Relaxed point defects in TlCdCl3 (Pnma)

Each is one defect in a periodic cell, named by the atoms that it adds and removes. Nearby atoms may have rearranged, and its site needn't be the most stable one. Unless it was free, the lattice is the bulk crystal's, which may come from another functional.

S in place of one Cl atom (Cd12Cl35STl12, charge -1), relaxed in r2SCAN+rVV10:
60
Lattice="8.8562 3.9423 0 0 11.8269 0 0 -3.9423 14.7356" pbc="T T T"
Cl 1.395 3.025 0.016
Cl 1.464 6.877 0.011
Cl 7.305 8.937 0.004
Cl 1.435 10.789 0.031
Cd 5.827 2.854 0.897
Cd 5.901 6.896 0.861
Cd 5.788 10.948 0.899
Cl 4.17 4.972 1.534
Cl 4.156 8.817 1.536
S 4.206 12.832 1.516
Tl 0.758 0.991 2.518
Tl 0.616 8.854 2.546
Tl 0.625 4.935 2.565
Cl 7.119 2.993 3.144
Cl 7.034 6.897 3.149
Cl 7.065 10.807 3.164
Cl 2.569 2.989 4.237
Cl 2.588 6.893 4.245
Cl 2.559 10.814 4.23
Tl 5.024 12.819 4.524
Tl 5.086 4.914 4.728
Tl 5.062 8.871 4.743
Cl 8.654 4.932 5.85
Cl 8.647 12.817 5.85
Cl 8.646 8.869 5.857
Cd 1.501 -0.986 6.537
Cd 1.501 2.957 6.536
Cd 1.496 6.904 6.534
Cl 5.896 2.961 7.263
Cl 5.895 6.9 7.282
Cl 5.892 10.835 7.276
Cl 2.972 0.985 7.437
Cl 2.972 8.872 7.448
Cl 2.968 4.929 7.453
Cd 7.367 4.919 8.198
Cd 7.359 8.879 8.213
Cd 7.347 12.811 8.179
Cl 0.224 -1.002 8.894
Cl 0.211 2.957 8.883
Cl 0.224 6.91 8.892
Tl 3.809 2.955 9.964
Tl 3.793 6.902 10.022
Tl 3.809 10.843 10.01
Cl 6.278 1 10.482
Cl 6.272 4.908 10.487
Cl 6.28 8.869 10.517
Cl 1.829 0.988 11.562
Cl 1.81 4.908 11.573
Cl 1.9 8.883 11.716
Tl 8.25 2.956 12.184
Tl 8.181 6.879 12.181
Tl 8.228 10.854 12.2
Cl 4.663 -0.898 13.118
Cl 4.646 6.801 13.115
Cl 4.672 2.951 13.191
Cd 2.967 0.976 13.862
Cd 2.953 4.917 13.867
Cd 3.039 8.875 14.011
Cl 7.449 8.854 14.586
Cl 7.336 0.928 14.726

S in place of one Cl atom (Cd12Cl35STl12, charge +1), loosely relaxed in r2SCAN+rVV10:
60
Lattice="8.8562 3.9423 0 0 11.8269 0 0 -3.9423 14.7356" pbc="T T T"
Cl 1.246 6.97 0.015
Cl 1.608 2.852 0.117
Cl 1.567 10.929 0.09
Cd 5.847 6.883 0.828
S 5.023 12.792 0.96
Cd 5.674 3.459 1.09
Cd 5.823 10.303 1.052
Cl 3.927 5.163 1.616
Cl 3.986 8.692 1.599
Tl 0.529 1.01 2.635
Tl 0.639 4.868 2.655
Tl 0.682 8.906 2.673
Cl 6.922 6.907 3.134
Cl 6.973 3.024 3.196
Cl 7.069 10.782 3.161
Cl 2.677 2.91 4.189
Cl 2.632 10.879 4.178
Cl 2.519 6.921 4.256
Tl 5.155 12.796 4.845
Tl 5.029 4.971 4.882
Tl 5.043 8.849 4.871
Cl 8.671 4.94 5.841
Cl 8.656 12.837 5.828
Cl 8.656 8.848 5.857
Cd 1.54 -0.978 6.502
Cd 1.531 2.954 6.49
Cd 1.484 6.902 6.571
Cl 5.915 2.967 7.289
Cl 5.932 10.835 7.309
Cl 3.008 0.994 7.415
Cl 2.974 4.921 7.449
Cl 5.924 6.896 7.352
Cl 2.985 8.873 7.449
Cd 7.432 4.915 8.206
Cd 7.408 8.865 8.238
Cd 7.398 12.831 8.196
Cl 0.272 -1.001 8.877
Cl 0.252 2.954 8.89
Cl 0.236 6.915 8.918
Tl 3.833 -0.933 9.957
Tl 3.783 2.956 9.964
Tl 3.89 6.852 9.976
Cl 6.307 1.015 10.487
Cl 6.347 4.842 10.507
Cl 6.284 8.925 10.543
Cl 1.732 0.998 11.54
Cl 1.756 4.931 11.507
Cl 1.986 8.853 11.55
Tl 8.153 6.864 12.04
Tl 8.279 2.9 12.093
Tl 8.264 10.925 12.057
Cl 4.668 -0.692 13.208
Cl 4.556 2.94 13.248
Cl 4.714 6.603 13.196
Cd 2.756 1.036 13.85
Cd 2.804 4.909 13.811
Cd 3.156 8.866 13.768
Cl 6.819 8.868 14.635
Cl 7.393 1.012 14.734
Cl 7.444 4.789 14.665

S in place of one Cl atom (Cd12Cl35STl12, atomic moments summing to 0.7 μB), relaxed in r2SCAN+rVV10:
60
Lattice="8.8562 3.9423 0 0 11.8269 0 0 -3.9423 14.7356" pbc="T T T"
Cl 1.406 2.986 0.072
Cl 1.465 6.889 0.058
Cl 1.445 10.821 0.068
Cd 5.891 2.904 0.89
Cd 5.893 6.9 0.855
Cd 5.872 10.896 0.887
Cl 4.188 4.957 1.531
Cl 4.18 8.843 1.531
S 4.275 12.822 1.534
Tl 0.602 0.979 2.557
Tl 0.627 4.939 2.59
Tl 0.678 8.87 2.58
Cl 7.046 6.894 3.137
Cl 7.028 2.938 3.23
Cl 7.03 10.872 3.218
Cl 2.601 2.961 4.208
Cl 2.573 6.902 4.217
Cl 2.634 10.838 4.22
Tl 4.894 12.817 4.229
Tl 5.063 4.961 4.771
Tl 5.08 8.835 4.777
Cl 8.672 4.93 5.832
Cl 8.662 8.852 5.834
Cl 8.683 12.835 5.827
Cd 1.514 -0.983 6.537
Cd 1.506 2.95 6.532
Cd 1.494 6.906 6.522
Cl 5.896 2.943 7.19
Cl 5.904 10.857 7.189
Cl 5.9 6.896 7.279
Cl 3.013 0.983 7.377
Cl 2.975 4.928 7.421
Cl 2.99 8.871 7.426
Cd 7.343 12.814 8.148
Cd 7.358 4.904 8.181
Cd 7.362 8.889 8.183
Cl 0.211 -0.994 8.885
Cl 0.207 2.947 8.873
Cl 0.214 6.91 8.87
Tl 3.791 2.952 9.951
Tl 3.78 6.908 9.994
Tl 3.799 10.844 9.972
Cl 6.263 0.989 10.456
Cl 6.248 4.917 10.471
Cl 6.27 8.874 10.48
Cl 1.835 0.982 11.594
Cl 1.821 4.915 11.592
Cl 1.831 8.882 11.658
Tl 8.218 2.963 12.131
Tl 8.195 6.892 12.147
Tl 8.204 10.838 12.149
Cl 4.624 -0.984 13.177
Cl 4.662 2.947 13.204
Cl 4.623 6.887 13.17
Cd 2.948 0.975 13.89
Cd 2.947 4.923 13.88
Cd 2.938 8.876 13.96
Cl 7.46 8.862 14.636
Cl 7.352 0.937 14.72
Cl 7.342 4.974 14.731
